Relaxed structures from a DFT study of Ru on Se's site in free-standing monolayer 2H-WSe2

They can include metastable forms and reference structures, such as a clean host or a free molecule. Learned potentials proposed many of the starting structures, and made any amorphous part.

A slab (RuSe71W36, charge +1, net moment 3 μB), relaxed in HSE06:
108
Lattice="19.7233 0 0 -9.8616 17.0809 0 0 0 19" pbc="T T F"
Se 0 1.898 7.706
Se 3.299 1.899 7.808
Se 16.425 1.9 7.81
Se -1.651 4.752 7.81
Se 1.651 4.754 7.808
Se -8.214 16.121 7.809
Se 8.213 16.121 7.809
Se 6.576 1.905 7.867
Se 9.862 1.903 7.878
Se 13.148 1.905 7.868
Se 4.936 4.747 7.864
Se 8.22 4.747 7.88
Se 11.504 4.747 7.881
Se 14.788 4.747 7.865
Se -3.294 7.589 7.868
Se 0 7.607 7.851
Se 3.294 7.59 7.867
Se 6.578 7.592 7.88
Se 9.862 7.591 7.885
Se 13.146 7.591 7.881
Se -4.935 10.435 7.878
Se -1.647 10.44 7.87
Se 1.647 10.44 7.869
Se 4.935 10.436 7.878
Se 8.22 10.435 7.88
Se 11.504 10.435 7.881
Se -6.58 13.28 7.868
Se -3.287 13.281 7.87
Se 0 13.285 7.872
Se 3.287 13.281 7.869
Se 6.579 13.28 7.867
Se 9.862 13.28 7.864
Se -4.917 16.124 7.851
Se -1.64 16.133 7.87
Se 1.64 16.133 7.87
Se 4.917 16.124 7.851
W -0.001 0.06 9.423
W -1.59 2.815 9.425
W 1.592 2.817 9.422
W 3.274 0.008 9.479
W 6.57 0.004 9.524
W 9.862 0.002 9.535
W 13.153 0.003 9.524
W 16.449 0.007 9.48
W 4.911 2.846 9.516
W 8.213 2.848 9.539
W 11.511 2.848 9.54
W 14.813 2.846 9.517
W -3.276 5.676 9.517
W 0 5.678 9.48
W 3.277 5.677 9.515
W 6.571 5.691 9.539
W 9.862 5.693 9.546
W 13.153 5.691 9.54
W -4.929 8.535 9.54
W -1.644 8.534 9.524
W 1.644 8.534 9.524
W 4.929 8.535 9.539
W 8.218 8.54 9.546
W 11.506 8.54 9.546
W -6.578 11.391 9.54
W -3.289 11.386 9.535
W 0 11.384 9.532
W 3.289 11.386 9.535
W 6.578 11.391 9.539
W 9.862 11.392 9.539
W -4.937 14.236 9.524
W -1.646 14.235 9.532
W 1.646 14.235 9.532
W 4.936 14.236 9.524
W -8.228 14.252 9.516
W 8.227 14.252 9.516
Se 3.213 1.887 11.145
Se 16.511 1.886 11.145
Se -1.596 4.685 11.145
Se 1.597 4.686 11.144
Se -8.246 16.203 11.145
Se 8.245 16.201 11.145
Se 6.551 1.898 11.188
Se 9.862 1.898 11.2
Se 13.172 1.898 11.189
Se 4.915 4.735 11.187
Se 8.213 4.742 11.205
Se 11.511 4.742 11.205
Se 14.809 4.735 11.188
Se -3.276 7.571 11.189
Se 0 7.567 11.169
Se 3.276 7.571 11.188
Se 6.57 7.588 11.204
Se 9.862 7.591 11.209
Se 13.154 7.588 11.205
Se -4.931 10.438 11.2
Se -1.643 10.431 11.192
Se 1.643 10.431 11.192
Se 4.931 10.438 11.199
Se 8.219 10.444 11.205
Se 11.505 10.444 11.205
Se -6.586 13.305 11.188
Se -3.293 13.289 11.192
Se 0 13.285 11.193
Se 3.293 13.289 11.192
Se 6.586 13.305 11.188
Se 9.861 13.304 11.188
Se -4.952 16.144 11.169
Se -1.651 16.135 11.192
Se 1.65 16.135 11.192
Se 4.952 16.144 11.169
Ru 0.007 1.897 11.294

A slab (RuSe71W36, net moment 2 μB), relaxed in HSE06:
108
Lattice="19.7233 0 0 -9.8616 17.0809 0 0 0 19" pbc="T T F"
Se 0.001 1.896 7.692
Se 3.296 1.902 7.785
Se 13.149 1.904 7.85
Se 16.43 1.9 7.787
Se 4.935 4.745 7.843
Se 14.789 4.745 7.845
Se -1.65 4.75 7.786
Se 1.65 4.756 7.786
Se -3.292 7.59 7.846
Se -0.001 7.606 7.827
Se 3.293 7.593 7.843
Se -1.647 10.442 7.849
Se 1.646 10.442 7.848
Se -6.579 13.281 7.848
Se 3.286 13.283 7.849
Se 6.577 13.279 7.844
Se 9.863 13.279 7.841
Se -8.215 16.121 7.787
Se -4.917 16.125 7.825
Se 4.918 16.127 7.828
Se 8.214 16.119 7.788
Se 6.574 1.905 7.851
Se 9.861 1.903 7.862
Se 8.22 4.746 7.865
Se 11.504 4.746 7.865
Se 6.577 7.59 7.862
Se 9.863 7.59 7.869
Se 13.147 7.591 7.864
Se -4.935 10.436 7.86
Se 4.934 10.436 7.857
Se 8.22 10.435 7.862
Se 11.505 10.435 7.864
Se -3.287 13.282 7.851
Se -0.001 13.286 7.852
Se -1.641 16.134 7.852
Se 1.639 16.134 7.851
W 0.003 0.064 9.4
W -1.591 2.816 9.404
W 1.59 2.814 9.398
W 3.278 0.005 9.456
W 6.568 0.002 9.504
W 9.861 0.001 9.517
W 13.154 0.002 9.504
W 16.448 0.006 9.458
W 4.905 2.845 9.495
W 8.212 2.847 9.523
W 11.511 2.846 9.522
W 14.817 2.845 9.495
W -3.275 5.677 9.492
W -0.001 5.681 9.456
W 3.278 5.681 9.488
W 6.568 5.69 9.52
W 9.862 5.692 9.53
W 13.155 5.69 9.521
W -4.926 8.536 9.52
W -1.643 8.536 9.502
W 1.643 8.536 9.5
W 4.927 8.537 9.517
W 8.217 8.54 9.528
W 11.507 8.54 9.529
W -6.577 11.392 9.521
W -3.288 11.387 9.516
W 0 11.386 9.511
W 3.288 11.387 9.513
W 6.576 11.391 9.518
W 9.862 11.393 9.519
W -4.936 14.239 9.503
W -1.646 14.235 9.513
W 1.645 14.235 9.512
W 4.935 14.237 9.501
W 8.225 14.246 9.489
W -8.228 14.253 9.493
Se 3.189 1.885 11.118
Se 16.529 1.888 11.121
Se -1.594 4.674 11.117
Se 1.598 4.68 11.109
Se 0 7.564 11.145
Se -4.955 16.146 11.148
Se 4.955 16.145 11.147
Se -8.252 16.216 11.114
Se 8.253 16.203 11.109
Se 6.544 1.898 11.168
Se 9.862 1.897 11.181
Se 13.178 1.897 11.167
Se 4.907 4.734 11.165
Se 8.21 4.742 11.186
Se 11.513 4.741 11.186
Se 14.816 4.732 11.165
Se -3.272 7.568 11.166
Se 3.273 7.571 11.163
Se 6.566 7.588 11.183
Se 9.862 7.592 11.191
Se 13.157 7.587 11.185
Se -4.929 10.439 11.18
Se -1.642 10.43 11.171
Se 1.643 10.43 11.169
Se 4.929 10.439 11.177
Se 8.217 10.446 11.183
Se 11.505 10.446 11.184
Se -6.588 13.309 11.166
Se -3.295 13.29 11.171
Se 0 13.285 11.172
Se 3.294 13.29 11.17
Se 6.586 13.307 11.164
Se 9.861 13.309 11.164
Se -1.652 16.135 11.172
Se 1.651 16.134 11.172
Ru 0.023 1.883 11.308

A slab (RuSe71W36, charge +2, net moment 2 μB), relaxed in HSE06:
108
Lattice="19.7233 0 0 -9.8616 17.0809 0 0 0 19" pbc="T T F"
Se -0.001 1.897 7.7
Se 3.295 1.902 7.805
Se 16.429 1.899 7.8
Se 1.652 4.749 7.804
Se -1.649 4.754 7.803
Se -0.002 7.604 7.841
Se -8.212 16.121 7.802
Se -4.92 16.123 7.841
Se 4.918 16.124 7.846
Se 8.215 16.123 7.799
Se 6.576 1.904 7.861
Se 9.861 1.901 7.87
Se 13.15 1.907 7.859
Se 4.932 4.744 7.855
Se 8.219 4.749 7.872
Se 11.507 4.745 7.871
Se 14.788 4.745 7.857
Se -3.291 7.587 7.857
Se 3.293 7.59 7.861
Se 6.579 7.589 7.872
Se 9.86 7.59 7.876
Se 13.147 7.593 7.872
Se -4.937 10.434 7.869
Se -1.646 10.442 7.862
Se 1.65 10.438 7.86
Se 4.934 10.435 7.869
Se 8.22 10.438 7.87
Se 11.507 10.435 7.872
Se -6.579 13.283 7.857
Se -3.285 13.28 7.862
Se -0.002 13.284 7.863
Se 3.288 13.284 7.86
Se 6.583 13.28 7.858
Se 9.86 13.28 7.856
Se -1.64 16.137 7.86
Se 1.643 16.132 7.86
W 0 0.058 9.416
W -1.592 2.817 9.418
W 1.585 2.813 9.424
W 3.277 0.01 9.474
W 6.566 0 9.517
W 9.865 -0.001 9.528
W 13.152 0.008 9.517
W 16.453 0.009 9.474
W 4.912 2.847 9.511
W 11.509 2.846 9.533
W 14.818 2.843 9.51
W 8.214 2.851 9.533
W -3.279 5.677 9.51
W 0.004 5.679 9.474
W 3.278 5.677 9.51
W 6.565 5.688 9.532
W 9.866 5.691 9.539
W 13.153 5.693 9.532
W -4.924 8.533 9.532
W -1.644 8.535 9.517
W 1.64 8.533 9.517
W 4.933 8.534 9.532
W 8.218 8.544 9.538
W 11.503 8.538 9.538
W -6.577 11.396 9.532
W -3.293 11.383 9.528
W 0.005 11.383 9.524
W 3.289 11.39 9.528
W 6.577 11.39 9.532
W 9.864 11.39 9.531
W -8.228 14.249 9.509
W -4.936 14.236 9.517
W -1.645 14.24 9.524
W 1.644 14.234 9.524
W 4.94 14.232 9.517
W 8.227 14.257 9.508
Se 3.213 1.887 11.143
Se 16.516 1.886 11.143
Se -1.596 4.687 11.139
Se 1.598 4.685 11.142
Se -8.244 16.201 11.139
Se 8.247 16.205 11.142
Se 6.553 1.896 11.182
Se 9.86 1.896 11.194
Se 13.174 1.9 11.183
Se 4.912 4.734 11.185
Se 8.213 4.745 11.199
Se 11.513 4.741 11.2
Se 14.808 4.733 11.182
Se -3.273 7.57 11.184
Se -0.002 7.566 11.165
Se 3.276 7.573 11.181
Se 6.572 7.586 11.198
Se 9.86 7.59 11.203
Se 13.155 7.59 11.198
Se -4.933 10.437 11.194
Se -1.642 10.432 11.185
Se 1.646 10.429 11.187
Se 4.929 10.437 11.193
Se 8.219 10.446 11.199
Se 11.507 10.443 11.198
Se -6.586 13.307 11.184
Se -3.291 13.288 11.185
Se -0.002 13.284 11.187
Se 3.294 13.292 11.187
Se 6.589 13.304 11.182
Se 9.86 13.303 11.181
Se -4.953 16.142 11.165
Se -1.65 16.138 11.187
Se 1.653 16.133 11.187
Se 4.952 16.144 11.161
Ru -0.01 1.887 11.3

A slab (RuSe71W36, charge -1, net moment 1 μB), relaxed in r2SCAN+rVV10:
108
Lattice="19.7951 0 0 -9.8975 17.143 0 0 0 19" pbc="T T F"
Se -0.01 1.898 7.781
Se 3.307 1.899 7.834
Se 16.486 1.911 7.831
Se -1.663 4.794 7.807
Se 1.648 4.771 7.833
Se -8.226 16.162 7.805
Se 8.247 16.179 7.829
Se 6.6 1.905 7.879
Se 9.897 1.905 7.892
Se 13.193 1.905 7.879
Se 4.943 4.758 7.879
Se 8.242 4.758 7.893
Se 11.54 4.759 7.888
Se 14.837 4.765 7.869
Se -3.304 7.631 7.865
Se 0 7.639 7.858
Se 3.3 7.62 7.879
Se 6.593 7.615 7.893
Se 9.891 7.615 7.892
Se 13.192 7.62 7.881
Se -4.946 10.477 7.878
Se -1.645 10.485 7.876
Se 1.655 10.484 7.884
Se 4.948 10.476 7.892
Se 8.242 10.471 7.888
Se 11.546 10.471 7.881
Se -6.59 13.322 7.865
Se -3.289 13.332 7.876
Se 0.009 13.338 7.887
Se 3.305 13.338 7.89
Se 6.596 13.33 7.879
Se 9.896 13.323 7.868
Se -4.931 16.181 7.858
Se -1.64 16.191 7.884
Se 1.656 16.193 7.89
Se 4.956 16.195 7.883
W 13.205 0.006 9.55
W 16.523 0.015 9.521
W 1.597 2.827 9.478
W 4.935 2.846 9.53
W -1.637 2.892 9.468
W 14.852 2.86 9.528
W -3.297 5.72 9.518
W -0.016 5.722 9.503
W 3.283 5.707 9.53
W 13.195 5.716 9.543
W -4.947 8.572 9.541
W -1.65 8.576 9.533
W 1.647 8.573 9.539
W 11.546 8.57 9.55
W -6.597 11.429 9.541
W -3.295 11.431 9.542
W 0.003 11.431 9.547
W 9.898 11.426 9.543
W -8.241 14.284 9.517
W -4.945 14.282 9.532
W -1.646 14.286 9.547
W 4.958 14.29 9.549
W 8.253 14.29 9.527
W -9.861 17.133 9.464
W -6.599 17.125 9.502
W -3.299 17.14 9.539
W 9.902 -0.001 9.554
W 8.242 2.852 9.555
W 11.551 2.855 9.554
W 6.588 5.708 9.553
W 9.893 5.711 9.556
W 4.942 8.568 9.555
W 8.243 8.569 9.556
W 3.301 11.433 9.554
W 6.599 11.433 9.553
W 1.656 14.29 9.554
Ru -0.003 1.899 11.151
Se 3.223 1.882 11.164
Se 6.574 1.9 11.208
Se 9.898 1.904 11.218
Se 13.219 1.911 11.211
Se 16.566 1.929 11.174
Se -1.63 4.737 11.175
Se 1.592 4.707 11.165
Se 4.921 4.746 11.201
Se 8.238 4.757 11.219
Se 11.551 4.762 11.215
Se 14.858 4.763 11.193
Se -3.293 7.611 11.197
Se -0.006 7.608 11.19
Se 3.283 7.601 11.207
Se 6.589 7.613 11.219
Se 9.896 7.618 11.217
Se 13.201 7.619 11.209
Se -4.947 10.477 11.205
Se -1.649 10.473 11.206
Se 1.649 10.472 11.212
Se 4.949 10.477 11.218
Se 8.25 10.479 11.215
Se 11.549 10.48 11.209
Se -6.603 13.343 11.197
Se -3.302 13.335 11.206
Se 0.002 13.335 11.214
Se 3.309 13.34 11.218
Se 6.615 13.35 11.211
Se 9.904 13.344 11.192
Se -8.26 16.22 11.173
Se -4.961 16.19 11.19
Se -1.653 16.191 11.212
Se 1.661 16.195 11.218
Se 4.981 16.209 11.2
Se 8.304 16.24 11.173

A slab (RuSe71W36, charge -1, net moment 1 μB), relaxed in r2SCAN+rVV10:
108
Lattice="19.7951 0 0 -9.8975 17.143 0 0 0 19" pbc="T T F"
Se 1.669 4.914 7.707
Se 8.128 16.098 7.708
Se 0.052 1.875 7.804
Se 3.312 7.678 7.842
Se 6.554 13.293 7.842
Se 3.323 1.893 7.896
Se 6.6 1.908 7.931
Se 9.908 1.906 7.932
Se 13.221 1.908 7.915
Se 16.553 1.907 7.89
Se -1.623 4.711 7.89
Se 11.579 4.75 7.927
Se 14.883 4.741 7.93
Se 4.974 4.762 7.874
Se 8.275 4.752 7.909
Se -3.29 7.596 7.915
Se 6.617 7.62 7.873
Se 9.926 7.602 7.905
Se 13.223 7.597 7.927
Se -0.019 7.658 7.869
Se -4.945 10.466 7.931
Se -1.671 10.494 7.909
Se 1.625 10.506 7.873
Se 4.935 10.484 7.86
Se 8.256 10.459 7.873
Se 11.569 10.457 7.909
Se -6.6 13.33 7.931
Se -3.324 13.349 7.942
Se 3.262 13.341 7.873
Se 9.91 13.311 7.874
Se -0.033 13.353 7.912
Se -8.226 16.175 7.895
Se -1.675 16.205 7.942
Se 1.624 16.201 7.909
Se 4.906 16.188 7.869
Se -4.972 16.204 7.959
W 1.701 3.079 9.416
W 9.734 16.989 9.418
W -1.52 2.782 9.542
W 0.043 5.729 9.5
W 6.611 5.726 9.545
W 3.303 5.774 9.49
W 1.653 8.597 9.524
W 4.956 8.589 9.525
W 8.257 8.566 9.547
W 3.287 11.436 9.535
W 6.587 11.414 9.525
W 9.894 11.411 9.545
W 4.929 14.271 9.524
W 8.199 14.253 9.49
W 6.608 17.099 9.5
W 3.292 0.003 9.638
W 6.579 0.014 9.614
W 9.891 0.003 9.594
W 11.573 2.849 9.592
W 14.898 2.826 9.575
W 4.937 2.879 9.564
W 8.253 2.862 9.589
W -3.247 5.685 9.575
W 9.918 5.707 9.579
W 13.229 5.695 9.593
W -4.929 8.553 9.591
W -1.651 8.581 9.563
W 11.563 8.557 9.579
W -3.305 11.433 9.593
W -0.012 11.44 9.565
W 13.195 11.421 9.589
W -4.97 14.295 9.614
W -1.666 14.295 9.599
W 1.634 14.29 9.565
W 11.522 14.284 9.564
W 3.291 17.14 9.564
Ru 0.674 1.519 10.819
Se 16.628 1.849 11.198
Se 13.241 1.888 11.243
Se -1.535 4.676 11.197
Se 14.904 4.728 11.243
Se 1.671 4.838 11.181
Se 4.933 4.809 11.189
Se 8.247 4.778 11.235
Se -3.262 7.589 11.243
Se 0.018 7.618 11.189
Se 3.305 7.646 11.183
Se 6.596 7.631 11.203
Se 9.899 7.618 11.231
Se -1.644 10.475 11.24
Se 1.651 10.48 11.208
Se 4.942 10.48 11.196
Se 8.236 10.472 11.203
Se 11.533 10.469 11.235
Se -0.002 13.335 11.241
Se 3.297 13.331 11.208
Se 6.579 13.315 11.183
Se 9.849 13.322 11.19
Se 8.194 16.134 11.181
Se 1.654 16.186 11.24
Se 4.959 16.176 11.189
Se 6.578 1.939 11.254
Se 9.908 1.91 11.255
Se 3.254 1.967 11.28
Se 11.569 4.754 11.252
Se 13.214 7.604 11.252
Se -4.948 10.464 11.254
Se -6.639 13.333 11.254
Se -3.312 13.334 11.266
Se -8.325 16.197 11.28
Se -4.958 16.195 11.293
Se -1.657 16.201 11.266

A slab (RuSe71W36, charge -1, net moment 3 μB), relaxed in r2SCAN+rVV10:
108
Lattice="19.7951 0 0 -9.8975 17.143 0 0 0 19" pbc="T T F"
Se -0.012 1.896 7.726
Se 3.302 1.898 7.819
Se 16.485 1.904 7.813
Se -1.661 4.801 7.786
Se 1.646 4.772 7.816
Se -0.001 7.648 7.84
Se -8.223 16.161 7.788
Se -4.928 16.177 7.843
Se 8.241 16.176 7.809
Se 6.595 1.906 7.872
Se 9.895 1.909 7.884
Se 13.194 1.911 7.869
Se 4.942 4.758 7.869
Se 8.241 4.761 7.89
Se 11.542 4.763 7.886
Se 14.841 4.768 7.863
Se -3.306 7.628 7.865
Se 3.299 7.617 7.871
Se 6.594 7.613 7.889
Se 9.893 7.616 7.893
Se 13.193 7.62 7.884
Se -4.951 10.475 7.878
Se -1.65 10.486 7.869
Se 1.654 10.484 7.871
Se 4.951 10.472 7.883
Se 8.246 10.469 7.885
Se 11.547 10.471 7.883
Se -6.595 13.323 7.865
Se -3.292 13.33 7.87
Se 0.004 13.337 7.874
Se 3.3 13.331 7.873
Se 6.601 13.326 7.867
Se 9.9 13.323 7.862
Se -1.643 16.192 7.872
Se 1.648 16.194 7.874
Se 4.941 16.186 7.851
W 0.039 0.014 9.411
W 1.575 2.821 9.443
W -1.607 2.89 9.412
W 9.898 0.001 9.542
W 13.205 0.001 9.529
W 16.508 0.002 9.485
W 4.925 2.849 9.52
W 8.239 2.853 9.548
W 11.551 2.857 9.546
W 14.865 2.858 9.512
W -3.28 5.711 9.509
W -0.017 5.726 9.482
W 3.279 5.699 9.519
W 6.582 5.705 9.548
W 13.2 5.713 9.541
W -4.946 8.572 9.543
W -1.648 8.576 9.524
W 1.643 8.574 9.527
W 4.941 8.567 9.547
W -6.597 11.43 9.543
W -3.299 11.429 9.538
W 0.003 11.431 9.536
W 3.3 11.429 9.541
W 6.6 11.431 9.545
W 9.898 11.429 9.541
W -8.243 14.302 9.509
W -4.946 14.286 9.525
W -1.648 14.288 9.536
W 1.654 14.289 9.538
W 4.953 14.292 9.528
W 8.258 14.299 9.511
W -6.601 17.124 9.484
W -3.302 17.137 9.528
W 9.893 5.71 9.555
W 8.242 8.569 9.555
W 11.546 8.57 9.552
Se 3.204 1.878 11.144
Se 16.593 1.914 11.13
Se 1.577 4.698 11.146
Se 8.304 16.263 11.133
Se 6.567 1.898 11.195
Se 9.897 1.903 11.209
Se 13.227 1.905 11.193
Se -1.596 4.71 11.162
Se 4.912 4.742 11.195
Se 8.234 4.755 11.214
Se 11.554 4.758 11.212
Se 14.874 4.755 11.183
Se -3.284 7.603 11.191
Se -0.004 7.606 11.177
Se 3.277 7.597 11.194
Se 6.585 7.611 11.214
Se 9.895 7.617 11.218
Se 13.204 7.615 11.21
Se -4.946 10.478 11.206
Se -1.648 10.473 11.197
Se 1.648 10.472 11.2
Se 4.947 10.477 11.208
Se 8.248 10.483 11.211
Se 11.547 10.483 11.21
Se -3.302 13.338 11.198
Se 0.003 13.336 11.2
Se 3.309 13.34 11.2
Se -6.606 13.354 11.191
Se 6.613 13.357 11.192
Se 9.904 13.357 11.182
Se -4.965 16.195 11.178
Se -1.655 16.192 11.201
Se 1.66 16.196 11.2
Se 4.977 16.206 11.177
Se -8.273 16.261 11.16
Ru 0 1.912 11.274

A slab (RuSe71W36, charge -1, net moment 1 μB), relaxed in HSE06:
108
Lattice="19.7233 0 0 -9.8616 17.0809 0 0 0 19" pbc="T T F"
Se -0.009 1.893 7.785
Se 3.292 1.895 7.831
Se 16.427 1.902 7.827
Se -1.656 4.771 7.806
Se 1.644 4.75 7.832
Se -8.2 16.107 7.805
Se 8.217 16.122 7.826
Se 6.574 1.899 7.876
Se 9.861 1.898 7.888
Se 13.145 1.897 7.875
Se 4.926 4.742 7.876
Se 8.213 4.742 7.888
Se 11.499 4.742 7.885
Se 14.785 4.747 7.867
Se -3.292 7.6 7.864
Se 0.001 7.607 7.857
Se 3.288 7.591 7.876
Se 6.57 7.588 7.889
Se 9.856 7.588 7.888
Se 13.145 7.592 7.879
Se -4.929 10.439 7.877
Se -1.64 10.445 7.874
Se 1.648 10.444 7.88
Se 4.931 10.437 7.888
Se 8.213 10.434 7.884
Se 11.504 10.434 7.879
Se -6.569 13.276 7.864
Se -3.279 13.283 7.873
Se 0.006 13.288 7.883
Se 3.291 13.288 7.885
Se 6.572 13.282 7.874
Se 9.86 13.277 7.865
Se -4.916 16.124 7.856
Se -1.636 16.133 7.88
Se 1.648 16.134 7.885
Se 4.936 16.135 7.877
W 0.032 -0.001 9.455
W 9.865 -0.001 9.546
W 13.156 0.005 9.541
W 16.461 0.014 9.51
W 1.593 2.817 9.472
W 4.916 2.837 9.524
W 8.212 2.842 9.547
W 11.509 2.845 9.546
W 14.8 2.847 9.52
W -1.63 2.873 9.456
W -3.283 5.695 9.513
W -0.013 5.695 9.496
W 3.273 5.686 9.524
W 6.566 5.688 9.546
W 9.858 5.69 9.549
W 13.148 5.694 9.537
W -4.929 8.54 9.536
W -1.644 8.543 9.527
W 1.642 8.54 9.533
W 4.924 8.537 9.547
W 8.214 8.539 9.549
W 11.505 8.54 9.543
W -6.574 11.388 9.535
W -3.284 11.388 9.536
W 0.002 11.388 9.54
W 3.288 11.39 9.546
W 6.575 11.391 9.545
W 9.862 11.386 9.536
W -8.214 14.237 9.511
W -4.928 14.232 9.526
W -1.642 14.234 9.54
W 1.649 14.237 9.546
W 4.939 14.237 9.54
W 8.222 14.24 9.519
W -6.579 17.068 9.494
W -3.289 17.079 9.532
Ru 0.005 1.9 11.215
Se 3.212 1.877 11.154
Se 6.551 1.893 11.197
Se 9.862 1.897 11.206
Se 13.171 1.903 11.199
Se 16.507 1.918 11.16
Se -1.619 4.709 11.161
Se 1.59 4.689 11.154
Se 4.906 4.73 11.192
Se 8.21 4.74 11.208
Se 11.51 4.744 11.204
Se 14.806 4.743 11.182
Se -3.28 7.58 11.187
Se -0.005 7.576 11.179
Se 3.272 7.573 11.197
Se 6.567 7.586 11.208
Se 9.861 7.591 11.207
Se 13.153 7.59 11.2
Se -4.93 10.439 11.196
Se -1.643 10.433 11.196
Se 1.642 10.433 11.201
Se 4.931 10.439 11.206
Se 8.22 10.442 11.204
Se 11.506 10.443 11.199
Se -6.581 13.297 11.186
Se -3.291 13.287 11.196
Se 0.001 13.285 11.202
Se 3.296 13.291 11.205
Se 6.59 13.302 11.198
Se 9.867 13.298 11.182
Se -4.947 16.135 11.178
Se -1.649 16.133 11.2
Se 1.653 16.136 11.206
Se 4.962 16.149 11.186
Se -8.236 16.171 11.16
Se 8.272 16.183 11.158

A slab (RuSe71W36, charge -1, net moment 1 μB), relaxed in HSE06:
108
Lattice="19.7233 0 0 -9.8616 17.0809 0 0 0 19" pbc="T T F"
Se 1.664 4.897 7.714
Se 8.097 16.039 7.714
Se 0.058 1.864 7.827
Se 3.299 7.652 7.84
Se 6.528 13.245 7.84
Se 3.313 1.888 7.898
Se 6.576 1.902 7.93
Se 9.872 1.9 7.93
Se 13.174 1.902 7.916
Se 16.496 1.901 7.893
Se -1.616 4.691 7.893
Se 4.957 4.746 7.874
Se 8.246 4.735 7.907
Se 11.538 4.733 7.926
Se 14.83 4.723 7.931
Se -3.278 7.567 7.915
Se -0.019 7.631 7.868
Se 6.593 7.593 7.87
Se 9.89 7.575 7.904
Se 13.175 7.569 7.926
Se -4.928 10.428 7.93
Se 4.916 10.447 7.857
Se 8.226 10.421 7.87
Se 11.527 10.419 7.907
Se -1.666 10.456 7.908
Se 1.618 10.468 7.871
Se -6.577 13.281 7.93
Se -3.314 13.301 7.941
Se -0.035 13.305 7.911
Se 3.248 13.293 7.871
Se 9.873 13.261 7.874
Se -8.196 16.114 7.897
Se -1.671 16.147 7.941
Se 1.617 16.143 7.908
Se 4.888 16.129 7.868
Se -4.957 16.147 7.959
W 1.7 3.069 9.423
W 9.698 16.92 9.422
W -1.517 2.774 9.542
W 0.042 5.712 9.499
W 6.589 5.706 9.54
W 3.294 5.757 9.487
W 8.228 8.535 9.541
W 1.646 8.568 9.519
W 4.938 8.559 9.519
W 3.274 11.395 9.529
W 6.562 11.372 9.519
W 9.858 11.368 9.54
W 4.909 14.218 9.519
W 8.166 14.197 9.487
W 6.58 17.036 9.499
W 3.278 0.005 9.635
W 6.555 0.014 9.61
W 9.854 0.004 9.589
W 11.531 2.84 9.587
W 14.845 2.816 9.574
W 4.922 2.872 9.56
W 8.224 2.852 9.584
W -3.235 5.663 9.574
W 9.882 5.686 9.574
W 13.181 5.675 9.589
W -4.912 8.522 9.587
W 11.522 8.526 9.573
W -1.645 8.551 9.559
W -3.294 11.392 9.588
W -0.012 11.399 9.559
W 13.147 11.379 9.584
W -4.953 14.244 9.61
W -1.662 14.245 9.594
W 1.627 14.239 9.559
W 11.479 14.229 9.56
W 3.278 17.077 9.559
Ru 0.682 1.505 10.83
Se 16.566 1.839 11.194
Se 6.555 1.934 11.246
Se 9.872 1.904 11.246
Se 13.192 1.881 11.236
Se -1.528 4.662 11.194
Se 11.526 4.738 11.244
Se 14.849 4.712 11.238
Se 1.668 4.831 11.176
Se 4.917 4.796 11.182
Se 8.217 4.761 11.226
Se -3.25 7.563 11.236
Se 0.018 7.594 11.183
Se 3.294 7.622 11.176
Se 6.572 7.605 11.194
Se 9.863 7.591 11.222
Se 13.165 7.577 11.244
Se -4.931 10.426 11.246
Se -1.639 10.438 11.232
Se 1.645 10.444 11.2
Se 4.923 10.443 11.186
Se 8.205 10.433 11.194
Se 11.49 10.43 11.226
Se -6.615 13.283 11.246
Se -0.003 13.287 11.232
Se 3.283 13.282 11.2
Se 6.552 13.264 11.175
Se 9.811 13.271 11.182
Se 1.646 16.128 11.232
Se 4.938 16.115 11.183
Se 8.157 16.068 11.176
Se 3.245 1.966 11.271
Se -3.301 13.286 11.257
Se -8.299 16.133 11.27
Se -4.941 16.138 11.286
Se -1.651 16.143 11.258
